Relaxed surfaces of Dy10TiSi9O34 (Cm)

Miller indices refer to the conventional cell with roughly a = 21.5 Å, b = 9.1 Å, c = 7.5 Å, beta = 99.0°. A slab's termination, or an adsorbate's site, needn't be the most stable one. Unless it was free, the lattice is the bulk crystal's, which may come from another functional.

A (111) slab (20 Dy, 68 O, 18 Si and 2 Ti atoms), relaxed in r2SCAN with the first 46 atoms held:
108
Lattice="11.639 0 0 -2.3946 11.5008 0 0 0 25.1082" pbc="T T F"
O 7.029 10.68 10.346
O 6.183 3.831 10.364
O 2.93 8.481 10.42
Si 0.28 5.418 10.78
Si 8.396 10.071 10.998
Si 7.544 3.241 11.056
Si 4.288 7.891 11.096
Ti 3.343 1.021 11.168
Dy 0.057 1.947 11.456
Dy 8.55 6.619 11.467
Dy 0.99 8.843 11.544
Dy 4.348 4.418 11.586
Dy 5.125 11.216 11.554
O 0.965 6.584 11.719
O -0.129 4.137 11.755
O 9.223 11.207 11.808
O 8.373 4.378 11.867
O 8.075 8.779 11.943
O 7.236 1.919 11.97
O 3.975 6.584 12.014
O 5.022 9.032 11.973
O 0.653 10.954 12.016
O 4.238 2.278 12.078
O 1.755 1.711 13.03
O 10.005 6.327 13.117
O 6.984 6.595 13.123
O -0.647 8.787 13.135
O 10.175 1.941 13.164
O 5.867 4.152 13.24
O 2.688 4.278 13.215
O 6.659 10.98 13.219
O 3.496 11.22 13.34
O 2.392 8.745 13.356
Dy 9.909 4.151 13.54
Dy 2.302 6.461 13.544
Dy -0.971 10.966 13.541
Dy 6.484 8.748 13.627
Dy 5.714 1.936 13.67
Si 2.386 2.88 14.008
Si -0.958 7.471 14.035
Si 9.834 0.623 14.068
Si 6.687 5.284 14.051
Si 3.09 9.911 14.286
O 11.211 0.059 14.744
O 8.04 4.678 14.734
O 0.395 6.894 14.725
O 9.347 1.247 7.702
O -1.3 8.168 7.704
O 2.848 10.499 7.748
O 5.952 5.846 7.817
O 5.534 1.775 7.934
O 1.678 3.679 7.927
O 9.634 4.016 7.896
O 6.392 8.596 7.938
O -1.156 10.945 7.966
Dy 1.101 1.619 8.234
Dy 9.643 6.173 8.232
O 2.014 6.396 8.226
Dy 6.343 10.752 8.295
Dy 5.275 3.893 8.385
Dy 2.115 8.552 8.379
Si 5.549 0.319 8.638
Si 9.566 2.573 8.615
Si -1.123 9.479 8.639
Si 6.355 7.162 8.674
Si 1.952 4.931 8.931
O 7.848 6.756 9.323
O 11.009 2.197 9.372
O 0.338 9.192 9.419
O 4.607 11.433 9.371
O 3.49 4.525 9.537
O 8.471 2.656 9.84
O 9.347 9.456 9.814
O 4.516 0.423 9.923
O 5.312 7.315 9.957
O 1.907 1.634 10.21
O -1.135 6.085 10.195
O 3.71 2.319 14.806
O 4.51 9.271 14.886
O 1.267 3.318 15.108
O 8.829 1.177 15.234
O 9.634 8.011 15.164
O 5.778 5.827 15.295
O -0.138 10.796 15.571
O 10.449 3.877 15.702
O 2.892 6.243 15.698
O 6.313 1.739 15.81
O 7.128 8.602 15.794
Si 1.406 10.394 16.168
Si 0.265 3.473 16.413
Si 7.783 1.331 16.506
Si 8.606 8.177 16.455
Ti 4.485 5.89 16.606
Dy -1.904 11.422 16.734
Dy 4.483 2.212 16.83
Dy 8.721 4.601 16.786
Dy 1.15 6.817 16.755
O 1.329 8.959 16.911
Dy 5.345 9.277 16.872
O 4.039 0.152 17.174
O 0.282 2.035 17.15
O 8.592 6.746 17.197
O 5.313 11.402 17.244
O 0.579 4.786 17.303
O 9.018 9.49 17.312
O 8.118 2.64 17.392
O 4.43 4.305 17.424
O 4.669 7.357 17.612

A (010) slab (30 Dy, 102 O, 27 Si and 3 Ti atoms), relaxed in r2SCAN:
162
Lattice="7.4964 0 0 -3.4772 21.1652 0 0 0 27.9017" pbc="T T F"
O 5.713 0.171 7.709
Dy 6.376 2.256 7.899
Dy 2.087 10.562 7.93
Dy -1.981 18.939 7.916
O -0.504 4.358 8.025
Dy 4.433 6.488 8.043
O 1.526 8.438 8.021
O 2.578 12.688 7.978
Dy -0.653 14.679 7.983
O 0.184 16.737 7.991
O 4.657 16.886 8.028
O -1.522 21.109 8.025
O 3.639 4.416 8.059
O 5.031 8.615 8.103
O -1.199 12.552 8.074
O 1.504 18.762 9.136
Ti 2.409 20.348 9.176
Si 1.703 0.844 9.336
Si 2.417 13.598 9.293
O 3.289 14.972 9.304
O 4.082 19.611 9.316
O 0.122 1.379 9.406
O 2.517 2.27 9.356
Si 3.606 3.493 9.38
Si 1.574 7.635 9.413
Si 4.997 9.552 9.442
O 0.567 11.033 9.368
Si -1.018 11.589 9.375
O 0.858 14.117 9.38
Si 4.433 16.119 9.43
Si 0.434 17.56 9.357
O 5.066 2.723 9.484
Si -0.45 5.102 9.456
O 0.615 6.326 9.51
O 3.439 10.174 9.518
O 3.087 7.027 9.578
O 5.596 5.842 9.688
O -1.678 15.27 9.733
O -0.959 18.386 9.663
O 2.033 0.016 10.726
O 5.419 0.063 10.738
O -0.145 4.09 10.714
O 1.248 8.556 10.737
O 2.754 12.782 10.695
O 0.782 16.698 10.704
O 4.127 17.062 10.734
O 3.34 4.33 10.772
O 5.255 8.605 10.795
O -1.202 12.518 10.764
Dy 6.35 2.066 11.217
Dy 1.924 10.687 11.167
Dy -2.363 19.096 11.217
Dy -0.175 14.65 11.275
Dy 4.223 6.424 11.365
Dy 4.533 12.734 12.13
Dy 3.736 0 12.204
Dy 1.573 4.082 12.173
Dy -0.485 8.416 12.166
Dy 2.444 16.994 12.199
O 3.67 10.697 12.474
O 0.536 1.972 12.63
O 4.613 2.081 12.612
O 2.396 6.144 12.604
O 6.076 6.389 12.614
O 0.273 10.576 12.621
O -1.978 14.724 12.626
O 1.574 14.912 12.619
O -0.592 19.087 12.607
O 3.431 19.139 12.631
O 2.337 0.501 13.951
Si 0.778 1.006 13.951
Si 4.3 2.952 13.951
O 2.763 3.437 13.951
O 5.204 4.31 13.951
O 0.293 4.778 13.951
Si 6.342 5.492 13.951
Si 2.173 7.031 13.951
O 0.751 7.772 13.951
O 3.363 8.156 13.951
O 5.87 9.108 13.951
Ti 4.225 9.805 13.951
Si -0.178 11.408 13.951
O -1.762 11.835 13.951
O 0.63 12.858 13.951
O 3.265 13.306 13.951
Si 1.815 14.012 13.951
Si -2.282 15.63 13.951
O 3.722 16.264 13.951
O -1.253 16.897 13.951
O 1.225 17.67 13.951
Si -0.296 18.215 13.951
Si 3.2 20.108 13.951
O 1.653 20.647 13.951
O 0.536 1.972 15.271
O 4.613 2.081 15.289
O 2.396 6.144 15.298
O 6.076 6.389 15.288
O 0.273 10.576 15.281
O -1.978 14.724 15.275
O 1.574 14.912 15.283
O -0.592 19.087 15.294
O 3.431 19.139 15.27
O 3.67 10.697 15.428
Dy 3.736 0 15.697
Dy 1.573 4.082 15.729
Dy -0.485 8.416 15.735
Dy 2.444 16.994 15.702
Dy 4.533 12.734 15.772
Dy 4.223 6.424 16.537
Dy -0.175 14.65 16.627
Dy 6.35 2.066 16.685
Dy 1.924 10.687 16.734
Dy -2.363 19.096 16.684
O 3.34 4.33 17.13
O 5.255 8.605 17.107
O -1.202 12.518 17.137
O 2.033 0.016 17.176
O 5.419 0.063 17.163
O -0.145 4.09 17.188
O 1.248 8.556 17.164
O 2.754 12.782 17.207
O 0.782 16.698 17.198
O 4.127 17.062 17.168
O 5.596 5.842 18.214
O -1.678 15.27 18.169
O -0.959 18.386 18.239
O 3.087 7.027 18.324
O 5.066 2.723 18.418
Si -0.45 5.102 18.445
O 0.615 6.326 18.392
O 3.439 10.174 18.384
O 0.122 1.379 18.496
O 2.517 2.27 18.545
Si 3.606 3.493 18.522
Si 1.574 7.635 18.489
Si 4.997 9.552 18.46
O 0.567 11.033 18.534
Si -1.018 11.589 18.527
O 0.858 14.117 18.521
Si 4.433 16.119 18.472
Si 0.434 17.56 18.544
Si 1.703 0.844 18.566
Si 2.417 13.598 18.609
O 3.289 14.972 18.597
O 4.082 19.611 18.585
Ti 2.409 20.348 18.726
O 1.504 18.762 18.766
O 3.639 4.416 19.843
O 5.031 8.615 19.798
O -1.199 12.552 19.828
O -0.504 4.358 19.877
Dy 4.433 6.488 19.859
O 1.526 8.438 19.881
O 2.578 12.688 19.924
Dy -0.653 14.679 19.919
O 0.184 16.737 19.911
O 4.657 16.886 19.874
O -1.522 21.109 19.876
Dy 6.376 2.256 20.002
Dy 2.087 10.562 19.972
Dy -1.981 18.939 19.986
O 5.713 0.171 20.192

A (31-1) slab (30 Dy, 102 O, 27 Si and 3 Ti atoms), relaxed in r2SCAN with the first 62 atoms held:
162
Lattice="11.7475 0 0 0.1924 12.867 0 0 0 29.3332" pbc="T T F"
O 1.025 3.564 11.945
O 3.232 12.093 12.055
O 5.491 0.929 12.158
Si 4.32 2.107 12.169
Si 5.278 4.496 12.417
O 4.08 5.652 12.447
O 8.423 2.988 12.529
O 6.532 7.37 12.564
Dy 4.416 8.021 12.787
Dy 1.873 5.531 12.862
O 9.615 10.684 12.874
O 11.482 6.222 13.126
Si 0.969 8.847 13.13
O 2.2 7.769 13.161
O 1.65 10.327 13.155
O 0.833 0.023 13.287
Si 2.251 11.823 13.308
O 3.318 1.826 13.445
O 5.328 9.998 13.581
Dy 10.574 12.622 13.618
Dy 1.112 2.241 13.753
O 6.122 4.689 13.839
O 8.25 0.613 13.988
O 10.724 1.903 14.098
Ti 9.249 2.947 14.136
O 9.854 4.641 14.42
Si 10.541 6.118 14.435
O 9.318 7.2 14.387
O 11.771 8.749 14.449
Dy 7.109 6.751 14.623
O 1.861 4.186 14.653
O 3.091 11.916 14.696
Dy 9.614 9.43 14.753
O 4.959 7.438 14.919
O 6.919 11.605 14.925
O 7.402 9.02 14.995
Si 6.203 10.126 14.953
Si 7.234 0.271 15.241
O 5.927 1.253 15.287
Dy 3.711 1.016 15.524
O 10.61 11.473 15.516
O 8.201 2.814 15.582
Dy 6.129 3.525 15.763
O 11.411 6.213 15.813
O 1.494 1.479 15.881
Si 2.716 4.292 16.034
O 3.932 3.21 16.064
O 3.354 5.786 16.131
Si 3.999 7.281 16.22
O 2.778 8.369 16.222
O 5.259 10.027 16.269
O 7.077 5.47 16.486
Dy 3.082 10.615 16.519
Dy 0.559 8.16 16.588
O 7.989 0.281 16.692
O 10.196 8.81 16.802
O 0.899 10.513 16.905
Si 11.476 11.691 16.916
Si 0.494 1.213 17.164
O 11.043 2.369 17.194
O 1.749 4.087 17.311
O 3.832 12.572 17.276
O 11.027 9.977 7.738
Si 10.072 8.522 7.782
O 6.45 1.355 7.901
O 8.556 9.28 7.902
Dy 9.48 11.42 8.107
O 2.629 1.096 8.239
O 7.18 11.635 8.173
O 4.786 9.072 8.396
O 7.488 4.164 8.561
Si 6.239 12.83 8.578
O 3.543 5.542 8.745
O 1.491 8.002 8.742
Si 6.631 2.786 8.783
O 5.153 3.389 8.794
O 9.88 0.425 8.906
Dy 2.979 3.016 8.885
Dy 5.625 5.566 9.111
Dy 6.758 9.47 9.094
O 1.078 3.887 9.261
O 10.498 8.034 9.317
Ti 2.358 6.741 9.531
O 5.144 12.503 9.639
Si 3.908 9.316 9.73
Dy 0.398 9.772 9.676
O 2.688 10.38 9.669
O 6.787 7.359 9.866
Dy 2.674 12.724 9.867
O 7.336 2.211 10.119
O 0.468 12.166 10.093
Si 10.84 0.444 10.197
O 9.773 10.702 10.151
O 11.586 1.878 10.418
Si 0.203 3.475 10.517
O 3.551 7.883 10.505
O 10.604 4.425 10.614
Dy 8.436 4.223 10.695
O 3.407 1.965 10.817
O 5.084 9.776 10.827
O 1.299 6.129 10.856
Dy 10.947 6.738 10.967
O 6.223 4.825 11.113
Si 7.549 7.481 11.301
O 8.106 9.046 11.277
O 8.725 6.377 11.396
Si 8.844 10.539 11.444
O 7.565 11.583 11.392
O 9.877 0.319 11.545
O 0.134 8.737 11.733
Dy 7.732 0.96 11.801
Dy 5.35 11.573 11.985
Dy 11.323 4.573 17.242
Dy 8.741 2.307 17.613
O 4.775 7.377 17.673
O 6.648 3.163 17.933
Si 7.906 5.619 17.851
O 8.688 7.042 17.929
O 9.156 4.575 18.064
Si 9.229 8.577 18.073
O 7.997 9.632 18.052
O 10.523 11.258 18.194
O 0.106 6.463 18.36
Dy 5.752 9.366 18.426
Dy 8.29 11.812 18.51
O 1.369 1.445 18.593
O 3.625 10.187 18.665
O 1.558 8.41 18.847
O 6.158 11.52 18.945
Ti 4.677 12.619 18.92
O 5.075 1.475 19.039
O 9.183 0.83 19.069
O 6.953 5.689 19.176
Si 5.715 2.954 19.272
Dy 2.164 3.597 19.366
O 4.417 3.984 19.406
O 11.507 4.002 19.519
Si 1.19 6.941 19.518
O 10.035 8.56 19.482
O 2.357 5.813 19.591
Dy 4.481 6.383 19.706
Si 2.657 9.401 19.725
Dy 10.342 6.12 20.134
O 6.387 8.029 20.067
Dy 11.196 10.356 20.079
Si 9.922 0.332 20.412
O 3.546 8.265 20.426
O 11.602 12.533 20.396
O 3.666 12.583 20.37
Dy 1.559 0.491 20.548
O 6.721 2.989 20.549
O 1.613 10.411 20.452
Si 7.049 6.684 20.566
O 9.291 11.818 20.706
Si 11.141 3.15 20.91
O 0.352 7.036 20.876
O 10.194 1.791 21.146
O 0.948 2.621 21.209
O 8.487 6.435 21.226
O 6.042 5.785 21.463
O 10.133 4.265 21.585
Dy 7.781 4.257 21.788

A (11-1) slab (20 Dy, 68 O, 18 Si and 2 Ti atoms), relaxed in r2SCAN with the first 46 atoms held:
108
Lattice="11.639 0 0 4.6341 10.7948 0 0 0 28.2702" pbc="T T F"
O 2.93 4.875 11.828
O 9.624 9.691 11.773
O 11.853 3.87 12.001
Dy 12.629 5.948 12.319
O 8.075 6.353 12.302
Si 4.029 0.049 12.409
Si 10.511 3.024 12.396
O 10.992 7.535 12.449
O 14.031 7.76 12.433
Dy 6.484 8.029 12.468
O 5.022 6.353 12.557
O 9.319 4.087 12.793
O 7.303 10.088 12.914
O 4.527 9.235 13.214
O 7.996 0.639 13.381
Si 8.396 5.263 13.475
Dy 0.833 0.438 13.64
O 4.859 0.721 13.634
O 2.353 2.112 13.57
Dy 6.395 2.41 13.604
O 10.813 2.073 13.692
Si 14.729 8.548 13.701
O 7.029 4.545 14.003
O 4.526 3.534 14.266
O 12.292 6.171 14.47
Si 13.038 10.315 14.539
O 6.659 7.362 14.637
Dy 5.125 5.682 14.676
O 9.223 5.935 14.697
Dy 10.668 7.684 14.661
Si 3.172 2.785 14.789
O 3.496 7.455 14.889
O 11.602 9.658 15.052
O 2.221 3.94 15.431
O 8.817 8.81 15.391
O 6.491 1.735 15.715
Dy 5.036 0.063 15.812
O 9.089 0.317 15.807
O 0.46 0.61 15.841
Dy 10.426 2.144 15.898
Ti 12.588 5.145 15.929
Si 7.439 8.073 15.872
O 3.47 1.71 15.982
O 11.131 4.165 16.357
O 8.52 3.266 16.466
O 6.426 9.209 16.456
O 7.403 7.675 8.23
O 12.29 7.731 8.26
O 11.316 1.79 8.801
O 10.307 5.551 8.838
O 8.337 10.17 8.762
O 5.64 2.458 9.006
Si 7.173 9.069 9.027
O 5.733 9.887 9.015
Si 11.336 6.813 9.133
Dy 9.91 3.362 9.175
Dy 5.212 0.476 9.617
O 7.77 4.135 9.655
Ti 11.656 0.349 9.817
Dy 8.21 6.461 9.798
Dy 13.948 8.072 9.926
O 10.161 7.761 9.977
Si 6.401 3.33 10.13
O 3.934 6.676 10.133
O 14.718 10.214 10.229
O 12.407 6.38 10.281
O 7.3 8.393 10.543
O 11.945 9.518 10.727
O 5.361 4.425 10.797
O 9.879 2.286 11.092
O 3.834 1.159 11.222
Dy 8.475 0.549 11.289
O 6.801 2.168 11.282
Si 4.303 5.62 11.286
Si 10.722 8.601 11.289
O 0.818 1.026 11.352
Dy 2.23 2.745 11.516
Dy 9.3 5.321 16.841
O 4.604 5.693 16.859
O 10.952 7.04 16.935
Si 7.175 2.468 17.018
O 7.703 6.956 17.043
Dy 3.235 7.511 17.036
Si 5.364 10.294 16.992
O 13.494 5.769 17.361
O 15.661 9.516 17.449
O 6.048 3.562 17.58
O 8.784 10.419 17.686
O 10.66 1.705 17.938
O 13.065 8.515 17.945
O 7.553 1.363 18.111
Si 4.955 4.673 18.124
O 1.288 0.35 18.307
Si 11.632 7.742 18.32
Dy 13.799 10.747 18.299
Dy 3.289 1.542 18.505
O 3.597 3.872 18.654
O 10.686 8.987 18.886
Si 11.708 1.291 19.11
Dy 13.147 4.727 19.2
Dy 7.298 6.878 19.172
Si 9.235 9.789 19.154
O 5.523 5.651 19.268
O 11.929 6.517 19.366
O 12.705 2.561 19.463
O 8.202 8.674 19.688
O 4.457 0.418 19.933
O 10.752 0.367 19.978
